Relaxed structures from a DFT study of O on As's site at the As core of the 90° Shockley partial in GaAs (F-43m)

They can include metastable forms and reference structures, such as a clean host or a free molecule. Learned potentials proposed many of the starting structures, and made any amorphous part.

The defect in the dipole's cell (As287Ga288O, charge -2, net moment 1 μB), relaxed in r2SCAN:
576
Lattice="19.6274 -19.6999 0.0151 21.968 19.6999 -0.0305 0 0 16.0337" pbc="T T T"
As 10.973 -10.28 0.015
Ga 20.274 -9.457 0.004
As 20.323 -6.995 0.007
As 27.209 -6.982 0.003
Ga 22.643 -6.158 0.005
Ga 29.512 -6.191 0.019
Ga 8.605 -6.121 0.011
As 29.573 -3.754 0.032
As 36.271 -3.754 -0.004
As 8.515 -3.662 0.012
As 22.768 -3.7 0.008
Ga 3.824 -2.866 0.005
Ga 18.198 -2.88 0.004
Ga 25.089 -2.859 0.001
As 18.534 -0.434 0.005
As 25.371 -0.408 -0.001
Ga 1.11 0.403 0
Ga 20.855 0.414 -0.007
As 21.131 2.865 0.002
As 28.086 2.866 0.016
As 14.355 3.002 -0.008
Ga 16.638 3.749 0.002
Ga 23.461 3.702 0.006
As 30.558 6.119 0.029
As 16.709 6.185 0.003
As 23.577 6.159 0
Ga 32.912 6.92 -0.003
Ga 19.003 6.992 -0.004
Ga 25.905 6.982 0.007
As 19.026 9.439 -0.007
As 25.946 9.441 -0.005
Ga 14.435 10.231 0.013
Ga 21.326 10.26 -0.012
Ga 28.273 10.263 0.003
As 14.42 12.67 0.048
As 21.294 12.71 -0.021
As 28.253 12.727 -0.014
Ga 23.594 13.54 -0.021
Ga 31.852 -2.943 0.141
As 3.458 -0.416 0.068
Ga 7.914 0.401 0.053
Ga 30.48 3.639 0.07
Ga 13.891 0.617 0.273
As 32.272 -0.567 0.372
Ga 11.645 0.612 1.304
As 34.715 -0.568 1.759
Ga 12.187 -6.063 1.94
As 12.25 -3.577 1.851
Ga 39.264 0.402 1.932
As 10.964 2.935 1.894
Ga 34.131 3.446 1.942
Ga 8.7 7.024 1.945
As 16.946 -16.848 1.978
Ga 19.253 -16.01 1.995
As 19.152 -13.555 2.003
As 26.042 -13.501 1.987
Ga 14.447 -12.795 2
Ga 21.459 -12.727 2.004
As 14.46 -10.3 2
As 21.434 -10.271 2.006
As 28.31 -10.245 1.989
Ga 16.792 -9.46 2.009
Ga 30.622 -9.488 2.001
Ga 9.819 -9.403 2.023
Ga 23.737 -9.435 2.007
As 30.62 -7.065 2.006
As 16.842 -6.986 2.017
As 23.773 -6.983 2.009
As 9.836 -6.907 2.012
Ga 19.179 -6.167 2.014
Ga 26.079 -6.167 2.005
As 5.04 -3.667 2.018
As 19.31 -3.705 2.024
As 26.169 -3.715 2.008
Ga 35.13 -2.95 2.002
Ga 21.648 -2.866 2.014
Ga 28.471 -2.911 2.016
Ga 14.694 -2.818 1.982
As 28.701 -0.457 1.977
As 21.927 -0.413 2.023
Ga 17.505 0.402 2.04
Ga 24.26 0.432 2.003
As 4.232 2.872 1.993
As 17.711 2.861 2.007
As 24.599 2.878 2.018
Ga 20.013 3.692 2.012
Ga 26.964 3.692 2.033
Ga 6.486 3.758 1.958
Ga 13.206 3.826 1.968
As 34.091 5.991 1.965
As 20.125 6.148 2.002
As 13.265 6.247 1.998
As 27.066 6.157 2.017
Ga 15.572 6.991 2.004
Ga 22.434 6.982 2.006
Ga 29.417 6.953 2.041
As 15.584 9.427 2.01
As 22.476 9.439 1.997
As 29.457 9.439 2.011
Ga 17.874 10.251 1.995
Ga 24.789 10.273 1.999
As 17.843 12.697 1.984
As 24.771 12.732 1.988
Ga 20.133 13.515 1.985
Ga 27.088 13.572 1.993
As 20.044 15.961 1.977
Ga 22.31 16.812 1.97
As 21.965 19.265 1.958
Ga 32.9 -6.248 2.083
Ga 7.358 -2.792 2.059
As 15.213 -0.405 2.064
Ga 4.654 0.423 2.057
As 31.661 2.734 2.071
As 32.876 -3.823 2.154
As 7.04 -0.337 2.198
Ga 31.011 0.325 2.248
As 11.755 -0.363 3.634
Ga 35.844 0.374 3.769
Ga 11.2 -2.756 3.912
As 38.195 -0.445 3.937
Ga 9.85 3.809 3.924
As 9.841 6.241 3.942
As 20.42 -16.832 4.004
Ga 22.713 -16.001 4.013
As 15.671 -13.564 4.003
As 22.609 -13.549 4.01
Ga 17.989 -12.734 4.008
Ga 24.9 -12.721 4.006
As 10.986 -10.295 4.011
As 17.97 -10.273 4.01
As 24.865 -10.274 4.009
Ga 27.161 -9.469 3.999
Ga 13.306 -9.414 3.996
Ga 20.288 -9.449 4.011
As 20.334 -6.991 4.014
As 27.166 -7.037 4.009
As 13.331 -6.918 3.979
Ga 29.476 -6.315 4.008
Ga 22.648 -6.155 4.014
Ga 15.687 -6.125 4.021
Ga 8.683 -6.008 4.024
As 29.477 -3.905 3.997
As 36.262 -3.769 3.998
As 15.786 -3.655 4.035
As 22.77 -3.701 4.017
As 8.71 -3.497 4.028
Ga 3.801 -2.875 4.011
Ga 18.171 -2.86 4.029
Ga 25.086 -2.872 4.014
As 3.45 -0.421 4.007
As 25.34 -0.42 4.015
Ga 1.126 0.415 3.977
Ga 27.647 0.398 3.965
As 28.135 2.829 4.033
As 35.421 2.812 3.958
As 14.277 2.871 3.958
As 21.137 2.87 4.021
As 7.566 3.002 3.989
Ga 16.574 3.679 4.003
Ga 23.466 3.706 4.021
Ga 37.737 3.674 3.958
As 16.677 6.134 4.005
As 30.59 6.076 4.049
As 23.586 6.167 4.012
Ga 32.943 6.898 3.98
Ga 12.133 7.027 4.003
Ga 18.977 6.96 4.002
Ga 25.915 6.999 4.014
As 19.014 9.411 3.994
As 12.131 9.453 4.008
As 25.967 9.467 4.004
Ga 14.442 10.209 4.019
Ga 21.313 10.245 3.999
Ga 28.301 10.309 4.005
As 14.431 12.636 4.039
As 21.287 12.697 3.989
As 28.312 12.791 3.994
Ga 16.702 13.49 3.997
Ga 23.583 13.533 3.988
As 23.48 15.985 3.977
Ga 18.883 16.805 3.968
As 18.512 -0.414 4.096
Ga 14.054 0.394 4.051
Ga 20.855 0.416 4.062
Ga 30.573 3.579 4.089
Ga 31.702 -3.036 4.168
Ga 8.068 0.613 4.288
As 31.19 -0.635 4.63
Ga 10.307 0.602 5.327
As 28.927 -0.6 5.79
As 34.866 -0.472 5.817
Ga 39.318 0.414 5.943
As 10.933 2.929 5.906
As 16.951 -16.837 6.009
Ga 19.258 -16.008 6.017
As 19.155 -13.55 6.018
As 26.036 -13.5 6.026
Ga 14.506 -12.727 6.011
Ga 21.462 -12.728 6.019
As 14.487 -10.254 6.002
As 21.434 -10.27 6.019
As 28.31 -10.25 6.005
Ga 30.613 -9.466 6.03
Ga 9.828 -9.42 6.021
Ga 16.818 -9.438 6.015
Ga 23.736 -9.438 6.013
As 16.864 -6.976 6.012
As 23.77 -6.988 6.02
As 30.615 -7.038 6.036
As 9.838 -6.92 6.022
Ga 19.199 -6.159 6.021
Ga 26.077 -6.186 6.018
Ga 12.184 -6.068 6.005
As 5.011 -3.693 6.011
As 19.333 -3.703 6.021
As 26.159 -3.74 6.022
As 12.238 -3.576 6.004
Ga 28.466 -3 5.99
Ga 21.674 -2.866 6.03
Ga 35.111 -2.933 5.977
Ga 7.316 -2.81 6.011
As 22.003 -0.418 6.047
Ga 24.332 0.432 6.049
As 4.217 2.877 6.012
As 17.683 2.862 6.018
As 24.617 2.881 6.024
Ga 13.224 3.72 5.973
Ga 19.998 3.688 6.017
Ga 26.977 3.694 6.011
Ga 34.243 3.658 6.003
Ga 6.484 3.758 6.019
As 20.112 6.149 6.013
As 34.155 6.126 5.994
As 13.25 6.171 5.994
As 27.075 6.159 6.015
Ga 8.702 7.011 5.965
Ga 15.552 6.959 6.009
Ga 22.425 6.978 6.01
Ga 29.425 6.966 6.025
As 15.579 9.396 6.017
As 22.468 9.434 6.005
As 29.459 9.445 6.008
Ga 17.874 10.218 5.999
Ga 24.781 10.265 6.003
As 17.856 12.657 5.985
As 24.757 12.722 5.995
Ga 20.133 13.519 5.99
Ga 27.071 13.554 5.99
As 20.041 15.971 5.971
Ga 22.314 16.819 5.981
As 22.027 19.279 5.973
Ga 32.919 -6.284 6.058
As 32.897 -3.858 6.101
Ga 14.648 -2.79 6.061
As 6.748 -0.399 6.094
Ga 4.46 0.412 6.056
Ga 17.32 0.414 6.089
As 31.911 2.8 6.098
As 14.927 -0.336 6.205
Ga 32.62 0.409 6.299
As 10.202 -0.389 7.635
Ga 35.965 0.367 7.82
As 36.274 -3.812 7.949
Ga 10.824 -2.779 7.91
Ga 9.865 3.779 7.927
As 20.41 -16.834 8.034
Ga 22.703 -16.001 8.031
As 15.672 -13.556 8.025
As 22.614 -13.542 8.027
Ga 17.99 -12.728 8.027
Ga 24.897 -12.675 8.02
As 10.989 -10.281 8.035
As 17.972 -10.263 8.026
As 24.88 -10.23 8.021
Ga 13.319 -9.439 8.014
Ga 20.292 -9.44 8.026
Ga 27.185 -9.421 8.009
As 13.363 -6.96 7.99
As 20.341 -6.979 8.03
As 27.218 -6.975 8.024
Ga 15.712 -6.152 8.021
Ga 29.524 -6.178 8.039
Ga 8.606 -6.123 8.026
Ga 22.663 -6.147 8.031
As 8.515 -3.664 8.029
As 15.843 -3.693 8.017
As 22.802 -3.687 8.036
As 29.589 -3.725 8.036
Ga 3.821 -2.863 8.03
Ga 18.205 -2.875 8.029
Ga 25.135 -2.853 8.037
As 38.26 -0.451 7.953
As 18.544 -0.429 8.031
As 25.571 -0.414 7.984
Ga 20.871 0.416 8.028
Ga 27.996 0.413 7.985
As 35.432 2.796 8.007
As 7.623 2.884 7.998
As 21.133 2.869 8.021
As 28.191 2.863 7.989
As 14.351 3.003 8.01
Ga 23.464 3.704 8.019
Ga 37.739 3.679 8.005
Ga 16.632 3.754 8.021
As 30.6 6.104 8.02
As 9.835 6.215 7.965
As 16.703 6.19 8.021
As 23.577 6.161 8.015
Ga 32.949 6.917 8.014
Ga 12.132 6.998 7.996
Ga 18.996 6.998 8.018
Ga 25.906 6.98 8.013
As 12.13 9.431 8.01
As 19.02 9.444 8.018
As 25.947 9.441 8.007
Ga 14.439 10.198 8.022
Ga 21.32 10.265 8.008
Ga 28.274 10.267 8.009
As 14.429 12.625 8.04
As 21.289 12.715 8.002
As 28.253 12.73 7.999
Ga 16.711 13.457 7.982
Ga 23.589 13.546 8.001
As 23.489 15.998 7.993
Ga 18.884 16.789 7.971
As 3.451 -0.414 8.106
Ga 1.101 0.408 8.063
Ga 7.91 0.4 8.072
Ga 30.596 3.618 8.052
Ga 31.913 -3.026 8.16
Ga 13.884 0.618 8.292
As 32.521 -0.651 8.542
Ga 11.64 0.611 9.322
As 34.757 -0.632 9.689
As 12.25 -3.576 9.868
As 10.962 2.935 9.913
As 16.936 -16.866 10.042
Ga 19.243 -16.014 10.042
As 19.149 -13.557 10.032
As 26.044 -13.494 10.008
Ga 14.455 -12.788 10.035
Ga 21.458 -12.724 10.031
As 14.466 -10.295 10.027
As 21.443 -10.265 10.029
As 28.31 -10.235 10.012
Ga 16.797 -9.455 10.033
Ga 30.615 -9.467 10.028
Ga 9.823 -9.403 10.036
Ga 23.748 -9.422 10.031
As 16.849 -6.982 10.039
As 23.799 -6.968 10.033
As 30.617 -7.036 10.042
As 9.837 -6.907 10.026
Ga 19.188 -6.161 10.035
Ga 12.187 -6.062 9.958
Ga 26.111 -6.14 10.033
As 5.039 -3.669 10.037
As 19.328 -3.698 10.043
As 26.238 -3.685 10.042
Ga 35.165 -3.034 9.952
Ga 21.672 -2.858 10.035
Ga 14.692 -2.817 9.999
As 22.009 -0.41 10.025
Ga 24.386 0.42 9.998
As 4.236 2.874 10.015
As 17.709 2.866 10.023
As 24.628 2.875 10.009
Ga 34.122 3.473 10.047
Ga 20.012 3.699 10.026
Ga 26.993 3.677 10.009
Ga 6.487 3.762 9.977
Ga 13.204 3.827 9.988
As 34.102 6.008 10.018
As 27.079 6.148 10.008
As 13.265 6.247 10.02
As 20.122 6.155 10.02
Ga 8.701 7.031 9.966
Ga 15.571 6.993 10.027
Ga 22.433 6.986 10.019
Ga 29.425 6.96 10.022
As 15.582 9.428 10.036
As 22.474 9.442 10.012
As 29.459 9.443 10.01
Ga 17.869 10.259 10.024
Ga 24.789 10.272 10.011
As 17.832 12.707 10.024
As 24.77 12.731 10.004
Ga 20.122 13.526 10.004
Ga 27.087 13.57 10.009
As 20.02 15.971 9.991
Ga 22.291 16.817 9.992
As 21.92 19.264 10.014
Ga 32.927 -6.324 10.083
As 32.938 -3.92 10.147
Ga 28.56 -2.875 10.064
Ga 7.358 -2.793 10.077
As 15.209 -0.403 10.079
As 28.952 -0.433 10.073
Ga 4.659 0.424 10.084
Ga 17.499 0.407 10.054
Ga 39.182 0.367 10.057
As 31.678 2.798 10.106
As 7.043 -0.337 10.22
Ga 31.287 0.374 10.358
As 11.756 -0.363 11.65
Ga 11.2 -2.755 11.928
Ga 9.854 3.813 11.942
As 20.435 -16.836 12.03
Ga 22.724 -15.992 12.035
As 15.613 -13.654 12.035
As 22.621 -13.537 12.032
Ga 17.944 -12.783 12.033
Ga 24.914 -12.696 12.027
As 10.98 -10.284 12.035
As 17.951 -10.308 12.031
As 24.893 -10.242 12.03
Ga 20.275 -9.464 12.031
Ga 13.302 -9.414 12.019
Ga 27.192 -9.412 12.023
As 20.336 -7 12.032
As 27.232 -6.963 12.037
As 13.329 -6.918 11.998
Ga 22.655 -6.152 12.032
Ga 15.685 -6.125 12.039
Ga 8.682 -6.009 12.038
As 15.786 -3.655 12.049
As 22.798 -3.694 12.033
As 36.252 -3.712 12.037
As 8.711 -3.499 12.044
Ga 3.795 -2.878 12.028
Ga 18.17 -2.859 12.038
Ga 25.124 -2.855 12.04
As 37.899 -0.468 11.966
As 3.447 -0.424 12.028
As 25.447 -0.407 12.033
Ga 1.121 0.405 12.005
Ga 20.871 0.415 12.044
Ga 27.791 0.427 12.049
As 14.279 2.871 11.975
As 21.146 2.869 12.023
As 28.112 2.873 12.041
As 7.572 3.005 12.005
Ga 37.649 3.548 12.019
Ga 16.575 3.684 12.021
Ga 23.478 3.702 12.018
As 16.678 6.139 12.027
As 30.567 6.132 12.047
As 9.845 6.247 11.96
As 23.591 6.163 12.016
Ga 32.926 6.916 12.009
Ga 12.135 7.037 12.021
Ga 18.977 6.965 12.023
Ga 25.922 6.99 12.014
As 19.011 9.418 12.019
As 12.135 9.465 12.026
As 25.97 9.46 12.01
Ga 21.312 10.248 12.015
Ga 28.302 10.303 12.014
As 21.282 12.699 12.005
As 28.313 12.786 12.006
Ga 16.683 13.532 12.035
Ga 23.58 13.53 12.004
As 23.472 15.981 11.992
Ga 18.88 16.853 11.984
Ga 29.541 -6.164 12.05
As 29.638 -3.715 12.067
Ga 31.945 -2.914 12.144
As 18.522 -0.413 12.095
Ga 14.053 0.394 12.066
As 35.271 2.621 12.088
Ga 30.499 3.661 12.096
Ga 14.446 10.215 12.051
As 14.433 12.641 12.08
As 32.443 -0.507 12.329
Ga 35 0.093 12.286
Ga 8.078 0.616 12.304
Ga 10.314 0.605 13.344
Ga 39.219 0.338 13.886
As 10.938 2.932 13.922
As 16.948 -16.895 14.022
Ga 19.247 -16.024 14.026
As 19.143 -13.567 14.034
As 26.049 -13.487 14.042
Ga 14.443 -12.79 14.03
Ga 21.453 -12.73 14.034
As 14.46 -10.299 14.018
As 21.435 -10.27 14.035
As 28.332 -10.223 14.021
Ga 16.792 -9.468 14.029
Ga 9.819 -9.41 14.039
Ga 23.741 -9.425 14.029
Ga 30.634 -9.419 14.04
As 16.851 -6.998 14.026
As 23.788 -6.97 14.036
As 9.835 -6.914 14.04
Ga 19.186 -6.173 14.031
Ga 12.182 -6.066 14.021
Ga 26.099 -6.141 14.036
As 5.013 -3.7 14.023
As 19.323 -3.713 14.028
As 26.221 -3.688 14.045
As 12.237 -3.575 14.02
Ga 21.662 -2.872 14.03
Ga 7.317 -2.812 14.025
As 21.982 -0.423 14.035
Ga 24.301 0.433 14.019
As 4.234 2.88 14.025
As 17.689 2.86 14.03
As 24.6 2.882 14.033
Ga 34.058 3.558 14.032
Ga 13.229 3.722 13.988
Ga 20.007 3.684 14.025
Ga 26.951 3.711 14.04
Ga 6.496 3.768 14.033
As 20.12 6.144 14.025
As 34.074 6.057 14.023
As 13.255 6.172 14.007
As 27.062 6.171 14.031
Ga 8.714 7.033 13.979
Ga 15.555 6.966 14.032
Ga 22.433 6.972 14.022
Ga 29.408 6.978 14.049
As 15.578 9.407 14.048
As 22.472 9.43 14.017
As 29.452 9.454 14.028
Ga 17.87 10.236 14.021
Ga 24.787 10.257 14.016
As 17.844 12.681 14.012
As 24.76 12.714 14.007
Ga 20.129 13.523 14.006
Ga 27.075 13.546 14.005
As 20.028 15.967 13.984
Ga 22.302 16.814 13.994
As 21.975 19.267 13.97
As 30.659 -6.978 14.055
Ga 32.963 -6.181 14.093
Ga 28.537 -2.864 14.059
Ga 14.648 -2.789 14.075
Ga 35.214 -2.736 14.062
O 35.275 -0.79 14.073
As 6.758 -0.401 14.106
As 28.897 -0.426 14.061
Ga 4.476 0.414 14.063
Ga 17.325 0.413 14.093
As 31.643 2.795 14.113
As 32.988 -3.735 14.162
As 14.93 -0.336 14.217
Ga 31.292 0.335 14.297
As 10.206 -0.387 15.651
Ga 35.82 0.104 15.728
Ga 10.825 -2.778 15.926
As 38.213 -0.479 15.939
As 35.357 2.624 15.92
Ga 9.869 3.782 15.941
As 20.422 -16.839 16.031
Ga 22.71 -16.002 16.037
As 15.633 -13.619 16.029
As 22.615 -13.544 16.036
Ga 17.956 -12.763 16.036
Ga 24.897 -12.676 16.032
As 17.951 -10.292 16.037
As 24.878 -10.233 16.034
Ga 13.307 -9.447 16.024
Ga 27.182 -9.425 16.023
As 13.357 -6.967 16.003
Ga 15.705 -6.159 16.032
As 15.837 -3.698 16.03
Ga 27.701 0.426 15.993
As 7.627 2.885 16.013
Ga 37.664 3.597 15.973
As 9.84 6.219 15.978
Ga 12.137 7.002 16.005
As 12.138 9.436 16.014
Ga 16.696 13.501 16.005
As 23.493 15.993 16
Ga 18.904 16.783 16.005
